Relaxed structures: Ge2P2Te

In a sheet of Ge2P2Te, every P atom was replaced by N, Sb or Bi. Each began in the structure of Ge2P2Te, and the atoms and the in-plane lattice relaxed within its symmetry.

A sheet of Ge2N2Te, relaxed in PBEsol (GPAW):
5
Lattice="3.1199 0 0 -1.56 2.7019 0 0 0 19.7671" pbc="T T F"
N 0 1.801 6.318
Ge 0 0 6.971
Te 0 0 9.884
Ge 0 0 12.796
N 1.56 0.901 13.449

A sheet of Ge2Sb2Te, unstable to distortion according to a learned potential, relaxed in PBEsol (GPAW):
5
Lattice="3.9848 0 0 -1.9924 3.451 0 0 0 21.5437" pbc="T T F"
Sb 0 2.301 6.812
Ge 0 0 8.088
Te 0 0 10.772
Ge 0 0 13.456
Sb 1.992 1.15 14.732

A sheet of Ge2Bi2Te, unstable to distortion according to a learned potential, relaxed in PBEsol (GPAW):
5
Lattice="4.0869 0 0 -2.0435 3.5394 0 0 0 21.7788" pbc="T T F"
Bi 0 2.36 6.87
Ge 0 0 8.233
Te 0 0 10.889
Ge 0 0 13.546
Bi 2.043 1.18 14.909
